Relaxed point defects in PbSnP2S6 (P21)

Each is one defect in a periodic cell, named by the atoms that it adds and removes. Nearby atoms may have rearranged, and its site needn't be the most stable one. Unless it was free, the lattice is the bulk crystal's, which may come from another functional.

Pb in place of one S atom (P12Pb7S35Sn6, charge +6), loosely relaxed in r2SCAN:
60
Lattice="6.6479 7.6297 0.01 6.4457 0 9.3994 6.8502 -7.6297 -9.3793" pbc="T T T"
S 7.301 -5.221 -6.763
S 12.319 -1.622 -6.737
P 11.772 0.131 -6.168
S 9.232 -2.918 -4.813
Pb 14.904 0.169 -4.743
Pb 12.195 -3.84 -4.585
Pb 5.207 -3.958 -4.432
S 11.184 0.664 -4.399
Pb 7.672 0.011 -4.276
P 8.903 -3.719 -3.04
S 7.559 -5.258 -2.854
P 8.736 3.758 -2.887
S 13.402 -1.379 -2.667
S 7.246 2.391 -2.688
S 6.208 -1.67 -2.481
S 10.601 -4.25 -2.005
S 10.397 3.17 -1.905
P 7.989 -2.212 -1.67
S 2.617 -0.766 -1.658
S 9.306 -0.663 -1.711
P 7.877 5.425 -1.696
P 14.766 -2.404 -1.638
S 16.441 -1.259 -1.138
Sn 15.594 2.128 -0.276
S 5.737 0.774 -0.11
S 12.299 -6.745 -0.025
S 14.011 -3.259 0.044
S 12.537 0.496 -0.021
Sn 8.518 1.725 -0.009
Sn 4.634 -1.827 0.099
Sn 1.661 1.631 0.117
S 7.304 4.586 0.14
S 7.895 -3.091 0.17
Sn 10.858 -2.065 0.176
Pb 14.628 -0.797 1.395
S 4.027 3.273 1.448
P 12.042 -5.88 1.743
P 12.15 1.495 1.724
P 5.391 1.712 1.651
S 10.789 2.97 1.727
S 10.502 -4.605 1.949
S 2.816 -0.569 1.969
S 9.456 -0.57 2.097
S 7.033 2.326 2.645
S 13.867 1.999 2.666
S 5.894 -1.313 2.859
P 4.456 0.112 2.948
S 12.493 -1.642 3.017
P 11.199 -0.048 3.007
Pb 11.83 3.661 4.413
Pb 7.96 -0.11 4.584
S 9.031 4.595 4.611
S 8.83 -3.094 4.671
S 10.981 0.74 4.84
S 4.143 0.922 4.774
P 8.694 3.677 6.35
S 7.245 2.281 6.462
S 12.589 5.996 6.805
S 10.358 2.788 7.244
Sn 11.347 4.581 8.666

Pb in place of one S atom (P12Pb7S35Sn6, charge -2), loosely relaxed in r2SCAN:
60
Lattice="6.6479 7.6297 0.01 6.4457 0 9.3994 6.8502 -7.6297 -9.3793" pbc="T T T"
Pb 7.65 -4.929 -6.507
S 12.815 -1.424 -6.526
P 11.341 -0.03 -6.443
Pb 5.386 -3.938 -4.753
Pb 12.294 -3.869 -4.753
Pb 14.716 0.122 -4.801
S 9.346 -2.987 -4.658
Pb 8.16 -0.196 -4.628
S 11.023 0.747 -4.608
P 8.688 3.697 -2.976
S 7.349 -5.239 -2.854
P 8.843 -3.873 -2.903
S 7.271 2.249 -2.893
S 12.861 -1.705 -2.623
S 6.324 -1.633 -2.65
S 10.359 3.084 -2.022
S 10.436 -4.566 -1.905
S 15.952 -0.792 -1.854
P 14.591 -2.29 -1.769
S 2.661 -0.868 -1.764
P 7.988 -2.245 -1.669
S 9.389 -0.785 -1.726
P 7.901 5.305 -1.672
S 12.069 -6.898 -0.153
S 5.676 0.664 -0.134
S 12.204 0.71 -0.101
Sn 4.582 -1.833 0.048
Sn 17.695 -1.748 -0.016
Sn 8.74 1.959 0.021
Sn 15.353 1.957 0.048
S 7.675 -3.07 0.147
S 14.364 -3.07 0.114
Sn 11.274 -1.899 0.109
S 7.605 4.49 0.148
Sn 2 2.031 0.251
P 11.961 -6.024 1.701
P 5.42 1.526 1.678
P 11.969 1.538 1.725
S 4.095 3.045 1.727
S 10.43 -4.634 1.821
S 10.577 3.019 1.78
S 2.913 -0.685 1.963
S 9.49 -0.702 2.023
S 16.089 -0.738 2.083
S 7.124 2.109 2.601
S 13.658 2.155 2.627
S 5.964 -1.532 2.895
S 12.566 -1.536 2.903
P 4.568 -0.074 2.967
P 11.145 -0.084 2.998
S 8.813 4.456 4.516
S 8.732 -3.089 4.606
S 10.819 0.701 4.816
S 4.24 0.759 4.752
Pb 11.736 3.614 4.755
Pb 7.85 -0.227 4.853
P 8.579 3.704 6.353
S 7.137 2.282 6.521
S 12.68 5.983 6.789
S 10.299 3.177 7.252

Pb in place of one S atom (P12Pb7S35Sn6, charge -4), loosely relaxed in r2SCAN:
60
Lattice="6.6479 7.6297 0.01 6.4457 0 9.3994 6.8502 -7.6297 -9.3793" pbc="T T T"
S 7.248 -5.519 -6.895
S 12.782 -1.53 -6.536
P 11.353 -0.082 -6.477
Pb 9.02 -3.043 -5.47
Pb 5.948 -3.814 -4.755
Pb 14.805 -0.196 -4.685
S 11.044 0.713 -4.682
Pb 12.026 -3.67 -4.607
Pb 8.156 -0.296 -4.499
P 8.781 -3.95 -3.01
P 8.764 3.821 -2.936
S 7.323 2.421 -2.778
S 14.037 2.19 -2.65
S 6.217 -1.723 -2.57
S 12.849 -1.645 -2.543
S 10.413 3.179 -1.962
S 10.544 -4.412 -1.942
S 2.767 -0.755 -1.753
S 15.954 -0.782 -1.766
P 7.938 -2.365 -1.678
P 14.582 -2.274 -1.677
S 9.302 -0.86 -1.716
P 7.979 5.444 -1.658
S 12.255 -6.883 -0.199
Sn 11.063 -2.436 -0.211
Sn 4.651 -2.018 -0.129
S 5.702 0.598 -0.143
Sn 17.896 -1.772 -0.026
S 12.237 0.858 -0.031
Sn 2.08 1.947 -0.018
Sn 8.704 1.987 0.079
Sn 15.05 1.969 0.053
S 7.518 -3.102 0.188
S 14.361 -3.107 0.157
S 7.655 4.596 0.152
P 11.941 -6.082 1.635
P 5.407 1.48 1.648
S 4.039 2.974 1.647
S 10.588 -4.574 1.728
P 11.938 1.647 1.764
S 10.514 3.104 1.847
S 16.168 -0.632 1.86
S 2.831 -0.667 2.082
S 9.409 -0.586 2.155
S 7.098 2.136 2.537
S 13.622 2.296 2.683
S 5.944 -1.545 2.922
S 12.587 -1.37 3.002
P 4.537 -0.086 2.986
P 11.114 0.014 3.039
S 8.872 -3.014 4.641
Pb 7.892 -0.162 4.636
S 8.928 4.604 4.629
S 4.267 0.754 4.78
Pb 11.866 3.629 4.757
S 10.801 0.847 4.859
P 8.571 3.747 6.424
S 7.189 2.302 6.537
S 12.748 6.099 6.823
S 10.257 3.194 7.39

Pb in place of one S atom (P12Pb7S35Sn6, charge +3, atomic moments summing to 0.6 μB), loosely relaxed in r2SCAN:
60
Lattice="6.6479 7.6297 0.01 6.4457 0 9.3994 6.8502 -7.6297 -9.3793" pbc="T T T"
S 7.23 -5.463 -6.713
S 12.736 -1.546 -6.499
P 11.361 -0.083 -6.393
Pb 12.024 -4.033 -4.809
S 9.147 -2.976 -4.799
Pb 5.313 -4.113 -4.687
Pb 14.737 -0.19 -4.722
S 10.978 0.719 -4.59
Pb 7.95 0.029 -4.236
P 8.829 -3.773 -3.006
P 8.813 3.775 -2.912
S 7.457 -5.261 -2.822
S 12.932 -1.598 -2.749
S 7.301 2.417 -2.697
S 6.263 -1.622 -2.526
S 10.525 -4.343 -2.003
S 10.463 3.127 -1.952
P 14.53 -2.3 -1.779
P 7.994 -2.199 -1.674
S 2.772 -0.742 -1.735
S 9.358 -0.703 -1.729
P 8.02 5.424 -1.651
S 15.958 -0.853 -1.602
Sn 15.511 2.2 -0.27
S 12.312 -6.864 -0.109
S 5.671 0.76 -0.063
Sn 1.986 1.78 -0.108
S 14.074 -3.178 0.029
S 12.468 0.571 -0.008
Sn 8.572 1.96 -0.027
Sn 4.637 -1.795 0.094
S 7.855 -3.029 0.193
Sn 11.009 -2.019 0.188
S 7.674 4.619 0.183
Pb 14.719 -0.649 1.217
P 12.014 -6.072 1.705
S 10.587 -4.617 1.826
P 12.122 1.526 1.778
P 5.353 1.579 1.762
S 3.943 3.018 1.819
S 10.734 2.971 1.778
S 2.879 -0.674 2.018
S 9.532 -0.633 2.105
S 13.839 2.087 2.685
S 7.064 2.21 2.672
S 5.974 -1.485 2.923
S 12.609 -1.581 2.984
P 4.529 -0.056 3.032
P 11.235 -0.062 3.047
S 8.885 -3.089 4.648
Pb 7.957 -0.096 4.638
Pb 11.808 3.67 4.563
S 8.991 4.561 4.606
S 4.183 0.712 4.851
S 10.959 0.73 4.866
P 8.637 3.736 6.415
S 7.245 2.273 6.519
S 12.747 6.049 6.834
S 10.286 3.155 7.45
Sn 11.348 5.466 9.062

Pb in place of one S atom (P12Pb7S35Sn6, charge +1, atomic moments summing to 0.5 μB), loosely relaxed in r2SCAN:
60
Lattice="6.6479 7.6297 0.01 6.4457 0 9.3994 6.8502 -7.6297 -9.3793" pbc="T T T"
S 7.227 -5.461 -6.734
S 12.712 -1.486 -6.509
P 11.182 -0.094 -6.495
Pb 11.973 -3.936 -4.806
S 9.104 -2.948 -4.813
Pb 14.686 -0.159 -4.806
Pb 5.376 -4.14 -4.678
S 10.985 0.765 -4.632
Pb 8.118 -0.025 -4.261
P 8.819 -3.796 -3.005
S 7.444 -5.283 -2.885
P 8.815 3.763 -2.929
S 12.982 -1.546 -2.743
S 7.332 2.38 -2.734
S 6.246 -1.64 -2.545
S 10.524 -4.351 -2.064
S 10.469 3.125 -1.967
P 14.558 -2.285 -1.753
S 2.776 -0.757 -1.754
P 7.961 -2.235 -1.662
S 9.336 -0.739 -1.734
P 8.035 5.404 -1.658
S 16.022 -0.886 -1.538
S 12.273 -6.873 -0.101
S 12.332 0.642 -0.054
S 5.676 0.764 -0.078
Sn 1.924 1.871 -0.126
Sn 15.499 2.085 -0.126
S 14.039 -3.208 0.007
Sn 4.672 -1.793 0.04
Sn 8.666 1.941 0.031
S 7.774 -3.028 0.189
Sn 11.126 -1.937 0.19
S 7.72 4.601 0.183
Pb 15.055 -0.726 1.482
P 11.976 -6.109 1.747
P 12.062 1.516 1.745
S 10.59 -4.599 1.799
P 5.359 1.568 1.755
S 3.942 3.004 1.823
S 10.698 3.004 1.812
S 2.898 -0.683 2.036
S 9.484 -0.625 2.085
S 13.774 2.087 2.683
S 7.075 2.207 2.65
S 5.989 -1.503 2.914
S 12.556 -1.548 2.968
P 4.552 -0.066 3.034
P 11.185 -0.052 3.045
S 8.883 -3.076 4.642
Pb 11.833 3.614 4.552
S 9.003 4.562 4.612
Pb 7.911 -0.097 4.652
S 4.254 0.722 4.843
S 10.882 0.761 4.855
P 8.635 3.746 6.414
S 7.226 2.296 6.5
S 12.752 6.022 6.86
S 10.262 3.149 7.467
Sn 11.417 5.521 9.191

Pb in place of one S atom (P12Pb7S35Sn6, charge +5, atomic moments summing to 0.7 μB), loosely relaxed in r2SCAN:
60
Lattice="6.6479 7.6297 0.01 6.4457 0 9.3994 6.8502 -7.6297 -9.3793" pbc="T T T"
S 7.327 -5.264 -6.78
S 12.388 -1.642 -6.776
P 11.78 0.104 -6.232
S 9.185 -2.948 -4.802
Pb 12.126 -3.914 -4.655
Pb 14.955 0.035 -4.664
Pb 5.24 -3.996 -4.463
S 11.097 0.63 -4.501
Pb 7.642 0.042 -4.266
P 8.869 -3.763 -3.032
P 8.762 3.756 -2.885
S 7.532 -5.299 -2.842
S 13.132 -1.486 -2.771
S 7.235 2.435 -2.668
S 6.205 -1.699 -2.481
S 10.576 -4.287 -2.01
S 10.426 3.108 -1.941
P 14.625 -2.347 -1.762
P 7.99 -2.229 -1.677
S 2.731 -0.745 -1.706
S 9.288 -0.682 -1.726
P 7.988 5.428 -1.648
S 16.164 -1.009 -1.447
Sn 15.591 2.135 -0.25
S 12.339 -6.751 -0.064
S 5.687 0.772 -0.086
S 14.022 -3.226 -0.017
S 12.52 0.514 -0.016
Sn 10.815 -2.036 0.149
Sn 4.621 -1.804 0.064
Sn 1.805 1.69 0.15
Sn 8.511 1.9 0.063
S 7.906 -3.066 0.192
S 7.556 4.604 0.179
Pb 14.631 -0.786 1.311
P 12.073 -5.901 1.695
P 12.148 1.497 1.744
P 5.362 1.646 1.707
S 10.779 2.959 1.741
S 3.954 3.125 1.675
S 10.543 -4.612 1.934
S 2.837 -0.608 2.011
S 9.481 -0.586 2.136
S 7.051 2.276 2.634
S 13.863 2.026 2.678
S 5.939 -1.4 2.903
S 12.551 -1.625 3.029
P 11.224 -0.062 3.026
P 4.503 0.023 2.992
Pb 11.814 3.676 4.484
Pb 7.962 -0.15 4.647
S 9.014 4.598 4.563
S 8.859 -3.102 4.672
S 4.189 0.807 4.831
S 11.021 0.729 4.867
P 8.658 3.719 6.335
S 7.249 2.281 6.424
S 12.699 6.051 6.861
S 10.315 2.976 7.312
Sn 11.279 4.909 8.778

Pb in place of one S atom (P12Pb7S35Sn6, charge -1, atomic moments summing to 0.5 μB), loosely relaxed in r2SCAN:
60
Lattice="6.6479 7.6297 0.01 6.4457 0 9.3994 6.8502 -7.6297 -9.3793" pbc="T T T"
Pb 7.714 -5.048 -6.514
S 12.838 -1.412 -6.548
P 11.35 -0.031 -6.449
Pb 12.255 -3.916 -4.776
S 9.27 -3.003 -4.697
Pb 5.333 -4.012 -4.621
Pb 8.112 -0.184 -4.614
Pb 14.716 -0.101 -4.597
S 11.037 0.739 -4.609
P 8.713 3.7 -2.984
P 8.831 -3.869 -2.91
S 7.277 2.267 -2.904
S 7.356 -5.263 -2.824
S 12.889 -1.659 -2.667
S 6.297 -1.639 -2.641
S 10.359 3.066 -2.002
S 10.455 -4.529 -1.942
P 14.587 -2.281 -1.766
S 2.662 -0.849 -1.781
S 15.957 -0.783 -1.834
P 7.966 -2.251 -1.674
S 9.357 -0.783 -1.747
P 7.922 5.308 -1.681
S 12.059 -6.882 -0.188
S 5.664 0.67 -0.146
S 12.209 0.711 -0.101
Sn 17.761 -1.746 -0.006
S 14.352 -3.072 0.092
Sn 11.179 -1.853 0.129
Sn 4.549 -1.813 0.066
Sn 8.735 1.948 0.063
Sn 15.377 1.991 0.063
S 7.639 4.492 0.141
S 7.668 -3.065 0.151
Sn 2.06 2.027 0.16
P 11.949 -6.03 1.674
P 5.422 1.53 1.665
P 11.978 1.526 1.727
S 4.112 3.066 1.697
S 10.473 -4.599 1.839
S 10.575 2.999 1.812
S 9.494 -0.712 2.03
S 2.87 -0.626 1.977
S 16.108 -0.723 2.06
S 7.122 2.116 2.597
S 13.666 2.159 2.629
S 5.923 -1.521 2.89
S 12.581 -1.534 2.905
P 11.158 -0.096 3.008
P 4.545 -0.047 2.967
S 8.791 4.547 4.516
S 8.767 -3.081 4.601
Pb 11.781 3.607 4.733
S 10.821 0.7 4.816
S 4.224 0.782 4.761
Pb 7.85 -0.25 4.854
P 8.58 3.733 6.344
S 7.148 2.3 6.488
S 12.693 5.967 6.775
S 10.299 3.189 7.225

Pb in place of one S atom (P12Pb7S35Sn6, charge -3, atomic moments summing to 0.4 μB), loosely relaxed in r2SCAN:
60
Lattice="6.6479 7.6297 0.01 6.4457 0 9.3994 6.8502 -7.6297 -9.3793" pbc="T T T"
S 7.253 -5.527 -6.879
S 12.768 -1.522 -6.527
P 11.334 -0.076 -6.456
Pb 8.99 -3.048 -5.439
Pb 5.907 -3.828 -4.789
Pb 11.981 -3.707 -4.667
Pb 14.82 -0.178 -4.71
S 11.029 0.731 -4.667
Pb 8.131 -0.271 -4.52
P 8.789 -3.934 -2.975
P 8.78 3.82 -2.936
S 7.339 2.417 -2.777
S 6.235 -1.708 -2.567
S 12.852 -1.634 -2.568
S 14.044 2.209 -2.65
S 10.425 3.189 -1.951
S 10.501 -4.431 -1.886
S 15.951 -0.792 -1.757
S 2.754 -0.746 -1.751
P 7.941 -2.355 -1.653
P 14.573 -2.278 -1.685
S 9.31 -0.853 -1.704
P 7.976 5.438 -1.663
S 12.266 -6.911 -0.18
Sn 11.118 -2.329 -0.215
Sn 4.646 -1.97 -0.129
S 5.701 0.622 -0.143
Sn 17.889 -1.797 -0.033
S 12.251 0.848 -0.044
Sn 2.07 1.928 -0.01
S 14.305 -3.118 0.139
Sn 15.042 1.931 0.071
Sn 8.698 2.016 0.06
S 7.564 -3.092 0.214
S 7.664 4.608 0.157
P 11.944 -6.097 1.647
P 5.406 1.488 1.657
S 4.028 2.973 1.67
S 10.606 -4.587 1.756
P 11.946 1.641 1.755
S 10.529 3.1 1.84
S 16.153 -0.637 1.875
S 2.842 -0.674 2.059
S 9.425 -0.602 2.13
S 7.095 2.141 2.549
S 13.635 2.28 2.672
S 5.95 -1.541 2.92
S 12.602 -1.376 2.97
P 4.54 -0.089 2.982
P 11.124 0.005 3.02
S 8.891 -3.019 4.639
Pb 7.93 -0.174 4.631
S 8.909 4.597 4.62
S 4.241 0.743 4.778
S 10.82 0.825 4.845
Pb 11.874 3.641 4.766
P 8.564 3.741 6.416
S 7.186 2.295 6.531
S 12.741 6.078 6.813
S 10.252 3.193 7.385

Sn in place of one Pb atom (P12Pb5S36Sn7, charge +2), loosely relaxed in r2SCAN:
60
Lattice="6.6479 7.6297 0.01 6.4457 0 9.3994 6.8502 -7.6297 -9.3793" pbc="T T T"
S 7.065 -5.501 -6.656
S 12.696 -1.447 -6.401
P 11.161 -0.145 -6.44
Sn 8.111 -0.595 -5.253
S 9.17 -3.027 -4.966
Pb 5.067 -4.066 -4.858
Pb 12.201 -4.053 -4.877
Pb 14.798 -0.176 -4.666
S 10.452 0.567 -4.648
P 8.846 -3.714 -3.074
S 6.697 -1.117 -3.033
S 7.421 -5.151 -2.918
P 8.781 3.808 -2.865
S 7.444 2.309 -2.692
S 12.923 -1.582 -2.569
S 10.484 -4.379 -2.078
P 8.152 -1.974 -1.87
S 10.492 3.263 -1.926
S 16.027 -0.764 -1.772
P 14.615 -2.228 -1.671
S 2.695 -0.72 -1.696
S 9.664 -0.665 -1.728
P 7.973 5.43 -1.594
Sn 15.28 2.089 -0.383
S 7.537 -2.856 -0.175
Sn 18.016 -1.912 -0.243
Sn 8.634 1.958 -0.221
S 12.14 -6.796 -0.087
Sn 11.399 -1.945 -0.12
S 5.652 0.696 -0.084
Sn 1.969 1.968 -0.037
S 14.303 -3.062 0.146
S 12.516 0.621 0.066
Sn 4.458 -1.815 0.214
S 7.695 4.57 0.221
P 5.36 1.527 1.735
P 11.828 -6.067 1.76
S 3.985 3.008 1.796
S 10.449 -4.595 1.881
S 15.986 -0.819 1.925
P 12.121 1.35 1.895
S 10.903 2.937 1.949
S 9.478 -0.824 2.057
S 2.813 -0.625 2.095
S 7.061 2.145 2.671
S 5.899 -1.547 2.939
S 12.532 -1.709 2.972
P 4.525 -0.067 3.044
P 11.074 -0.21 3.064
S 13.749 1.749 3.122
S 8.914 4.551 4.622
S 8.761 -3.063 4.662
Pb 7.888 -0.142 4.716
Pb 11.776 3.496 4.702
S 4.234 0.76 4.848
S 10.762 0.606 4.869
P 8.59 3.769 6.453
S 7.18 2.324 6.559
S 12.692 6.012 6.888
S 10.242 3.164 7.466

Sn in place of one Pb atom (P12Pb5S36Sn7, charge +1, atomic moments summing to 0.7 μB), loosely relaxed in r2SCAN:
60
Lattice="6.6479 7.6297 0.01 6.4457 0 9.3994 6.8502 -7.6297 -9.3793" pbc="T T T"
S 7.202 -5.477 -6.723
S 12.786 -1.514 -6.445
P 11.33 -0.108 -6.366
Sn 8.104 -0.337 -4.985
Pb 12.079 -4.043 -4.853
Pb 5.29 -4.083 -4.787
S 9.167 -2.996 -4.805
Pb 14.718 -0.145 -4.691
S 10.981 0.709 -4.559
P 8.811 -3.809 -2.986
P 8.75 3.732 -2.965
S 7.391 -5.252 -2.866
S 7.387 2.243 -2.856
S 6.397 -1.456 -2.737
S 12.925 -1.592 -2.57
S 10.46 -4.428 -1.988
S 10.433 3.171 -1.993
P 7.982 -2.173 -1.728
S 2.672 -0.809 -1.748
S 15.996 -0.778 -1.72
S 9.43 -0.741 -1.726
P 7.933 5.347 -1.66
P 14.594 -2.259 -1.64
Sn 17.98 -1.861 -0.207
S 12.261 -6.858 -0.101
Sn 11.29 -1.877 -0.148
S 5.622 0.724 -0.091
S 12.284 0.752 -0.096
Sn 2.005 1.987 -0.094
Sn 8.656 1.954 -0.132
Sn 15.286 2.043 -0.128
S 7.606 -3.04 0.062
Sn 4.518 -1.811 0.114
S 14.311 -3.104 0.172
S 7.643 4.508 0.157
P 11.953 -6.089 1.743
P 5.347 1.545 1.738
P 11.981 1.517 1.744
S 10.557 -4.628 1.839
S 3.97 3.026 1.808
S 10.582 2.974 1.851
S 2.847 -0.684 2.042
S 9.514 -0.783 2.074
S 16.086 -0.743 2.112
S 7.059 2.148 2.65
S 13.683 2.088 2.698
S 5.926 -1.534 2.908
S 12.623 -1.536 2.955
P 4.519 -0.076 3.021
P 11.151 -0.11 3.019
S 8.851 -3.075 4.61
Pb 11.804 3.541 4.587
S 8.909 4.59 4.633
Pb 7.95 -0.168 4.652
S 4.201 0.729 4.827
S 10.84 0.695 4.837
P 8.584 3.774 6.443
S 7.193 2.311 6.559
S 12.673 5.991 6.836
S 10.255 3.195 7.437

Sn in place of one P atom (P11Pb6S36Sn7, charge +1), loosely relaxed in r2SCAN:
60
Lattice="6.6479 7.6297 0.01 6.4457 0 9.3994 6.8502 -7.6297 -9.3793" pbc="T T T"
S 7.278 -5.385 -6.814
S 12.876 -1.445 -6.591
P 11.424 -0.023 -6.399
Pb 12.33 -4.048 -4.971
S 9.261 -3.172 -4.854
Pb 5.36 -3.816 -4.804
Pb 14.598 -0.217 -4.639
S 11.211 0.742 -4.568
Pb 8.087 -0.15 -4.521
P 9.024 -4.214 -3.225
S 6.111 -1.497 -3.001
P 8.784 3.782 -3.003
S 7.36 -5.168 -2.852
S 7.379 2.316 -2.854
S 12.93 -1.614 -2.597
S 10.472 3.187 -2.041
S 10.44 -4.382 -1.903
S 2.672 -0.769 -1.811
S 15.986 -0.725 -1.764
P 14.619 -2.227 -1.669
S 9.419 -0.595 -1.724
P 7.947 5.4 -1.727
Sn 7.351 -1.57 -1.018
S 5.785 0.534 -0.158
Sn 8.909 1.814 -0.182
S 12.242 -6.802 -0.141
S 12.197 0.899 -0.082
Sn 11.259 -1.682 0.011
Sn 17.813 -1.713 0.013
Sn 1.974 1.999 0.031
S 7.866 4.572 0.143
S 14.379 -3.037 0.173
Sn 15.248 2.096 0.218
Sn 10.586 5.412 0.255
S 7.353 -3.234 0.604
S 4.156 2.917 1.61
P 12.007 -6.015 1.704
P 5.501 1.405 1.686
S 10.601 -4.547 1.822
P 11.963 1.599 1.802
S 9.497 -0.724 1.985
S 10.51 3.008 1.958
S 2.793 -0.587 2.128
S 16.192 -0.633 2.064
S 7.173 2.049 2.625
S 13.662 2.124 2.767
S 12.604 -1.433 2.894
S 5.876 -1.583 2.998
P 4.543 -0.085 3.038
P 11.115 -0.056 3.003
S 8.903 -3.064 4.565
S 8.833 4.602 4.613
Pb 7.83 -0.174 4.791
S 10.697 0.76 4.779
S 4.266 0.851 4.794
Pb 11.729 3.635 4.76
P 8.557 3.765 6.438
S 7.123 2.339 6.525
S 12.663 5.959 6.82
S 10.231 3.145 7.363

Sn in place of one P atom (P11Pb6S36Sn7, charge +3), loosely relaxed in r2SCAN:
60
Lattice="6.6479 7.6297 0.01 6.4457 0 9.3994 6.8502 -7.6297 -9.3793" pbc="T T T"
S 7.231 -5.376 -6.884
S 12.844 -1.463 -6.664
P 11.413 -0.035 -6.542
S 9.146 -3.05 -5.075
Pb 5.307 -4.1 -5.031
Pb 11.895 -3.857 -4.995
Pb 8.301 -0.017 -4.921
Pb 14.672 -0.197 -4.679
S 11.175 0.7 -4.667
P 8.427 -3.448 -3.227
S 7.397 -5.177 -2.973
S 6.929 -1.917 -2.995
P 8.744 3.64 -2.883
S 12.876 -1.581 -2.676
S 7.332 2.205 -2.747
S 15.944 -0.722 -1.864
S 10.436 3.13 -1.864
S 9.884 -3.355 -1.836
P 14.565 -2.209 -1.798
S 2.644 -0.873 -1.716
P 7.913 5.304 -1.665
S 9.396 0.012 -0.956
Sn 7.456 -1.315 -0.653
Sn 15.228 2.379 -0.367
S 12.189 -6.716 -0.266
S 5.47 0.315 -0.265
Sn 17.739 -1.754 -0.159
Sn 8.874 2.188 0.024
S 14.367 -3.047 0.062
S 12.529 0.717 0.054
S 7.643 4.418 0.191
Sn 11.729 -1.916 0.354
S 7.156 -3.253 0.643
Sn 10.896 5.408 0.697
S 4.272 2.94 1.534
P 11.975 -5.985 1.614
P 5.479 1.359 1.569
S 10.563 -4.53 1.768
S 16.155 -0.574 1.927
P 12.075 1.401 1.879
S 10.47 2.734 1.918
S 2.754 -0.469 2.108
S 7.388 1.693 2.171
S 9.63 -1.011 2.317
S 12.801 -1.573 2.921
S 13.587 2.24 2.899
S 5.723 -1.635 2.97
P 4.498 -0.022 3.053
P 11.257 -0.246 3.153
S 8.85 4.576 4.522
S 8.86 -3.19 4.702
S 4.298 0.886 4.808
Pb 8.164 -0.281 4.956
S 11.016 0.519 4.997
Pb 11.792 3.595 4.991
P 8.547 3.784 6.339
S 7.135 2.323 6.451
S 12.667 5.911 6.812
S 10.18 3.186 7.377
Sn 8.118 1.861 9.057

Sn in place of one P atom (P11Pb6S36Sn7, charge -1), loosely relaxed in r2SCAN:
60
Lattice="6.6479 7.6297 0.01 6.4457 0 9.3994 6.8502 -7.6297 -9.3793" pbc="T T T"
S 7.293 -5.409 -6.785
S 12.845 -1.483 -6.503
P 11.418 -0.047 -6.364
S 9.17 -3.054 -4.84
Pb 12.038 -4.013 -4.742
Pb 8.035 -0.268 -4.66
Pb 5.382 -3.8 -4.606
Pb 14.728 -0.113 -4.594
S 11.111 0.72 -4.559
S 7.355 -5.346 -3.006
P 8.811 -3.903 -3.023
P 8.783 3.82 -2.97
S 6.01 -1.43 -2.926
S 7.38 2.361 -2.805
S 12.971 -1.603 -2.596
S 10.466 -4.553 -2.048
S 10.474 3.207 -2.029
S 16.047 -0.801 -1.768
S 2.7 -0.718 -1.814
P 14.648 -2.263 -1.669
S 9.435 -0.483 -1.709
P 7.965 5.457 -1.713
Sn 7.752 -2.204 -1.537
Sn 8.506 1.7 -0.218
S 12.274 -6.857 -0.091
Sn 11.245 -1.638 -0.067
S 5.773 0.724 -0.064
S 12.301 0.887 -0.08
Sn 17.882 -1.752 0.088
Sn 2.022 2.014 0.086
Sn 15.398 2.059 0.111
S 14.367 -3.049 0.176
Sn 4.082 -2.2 0.154
S 7.9 4.658 0.152
S 7.502 -3.287 0.52
P 12.022 -6.04 1.746
P 5.437 1.542 1.735
S 10.633 -4.564 1.82
P 11.984 1.614 1.773
S 4.005 2.99 1.799
S 10.548 3.036 1.912
S 9.456 -0.668 1.96
S 16.205 -0.652 2.034
S 2.838 -0.633 2.082
S 7.076 2.197 2.719
S 13.652 2.12 2.799
S 5.93 -1.535 2.946
S 12.541 -1.453 2.865
P 4.556 -0.064 3.003
P 11.094 -0.032 2.957
S 8.861 -3.04 4.585
Pb 11.727 3.626 4.629
S 8.89 4.546 4.637
S 10.7 0.785 4.749
Pb 7.823 -0.125 4.774
S 4.231 0.782 4.802
P 8.582 3.717 6.449
S 7.118 2.324 6.555
S 12.68 6.004 6.829
S 10.242 3.088 7.393

Sn in place of one P atom (P11Pb6S36Sn7, charge -3), loosely relaxed in r2SCAN:
60
Lattice="6.6479 7.6297 0.01 6.4457 0 9.3994 6.8502 -7.6297 -9.3793" pbc="T T T"
P 5.728 -6.288 -7.64
S 10.762 -4.577 -7.513
S 7.405 -5.568 -6.769
S 12.957 -1.719 -6.488
P 11.539 -0.281 -6.361
Pb 5.441 -3.811 -4.703
S 9.063 -3.097 -4.689
Pb 8.046 -0.399 -4.705
Pb 11.985 -3.984 -4.567
S 11.266 0.502 -4.565
Pb 14.722 -0.162 -4.497
S 5.976 -1.491 -3.423
P 8.772 3.847 -3.084
S 13.933 2.239 -2.949
S 7.419 2.363 -2.926
P 8.566 -3.794 -2.809
S 13.001 -1.686 -2.603
S 10.507 3.27 -2.182
S 10.338 -4.437 -1.949
S 2.741 -0.719 -1.946
P 7.979 5.467 -1.785
S 16.05 -0.893 -1.701
S 9.155 -0.683 -1.734
P 14.65 -2.35 -1.637
Sn 7.092 -2.155 -1.248
Sn 9.08 1.59 -0.361
S 12.039 1.096 -0.195
S 12.461 -7.044 -0.098
Sn 10.642 -2.17 -0.04
Sn 18.099 -1.95 0.025
S 5.63 0.789 -0.022
S 7.794 4.688 0.037
Sn 4.304 -1.908 0.12
Sn 2.118 1.94 0.14
S 14.316 -3.186 0.173
Sn 15.412 1.977 0.279
S 8.44 -3.194 0.777
P 11.94 1.766 1.674
S 10.757 -4.841 1.807
P 5.356 1.61 1.789
S 10.61 3.268 1.908
S 16.341 -0.851 2.01
S 9.354 -0.385 1.953
S 2.797 -0.611 2.168
S 12.466 -1.351 2.647
S 13.666 2.12 2.659
S 6.981 2.284 2.753
S 5.94 -1.459 2.851
P 11.097 0.113 2.85
P 4.519 -0.026 3.044
S 8.856 -3.014 4.467
Pb 11.832 3.685 4.605
Pb 7.94 -0.087 4.674
S 10.719 0.93 4.668
S 8.972 4.547 4.663
S 4.228 0.738 4.881
S 7.173 2.281 6.496
P 8.634 3.686 6.452
S 12.703 6.045 6.723
S 10.291 3.045 7.387
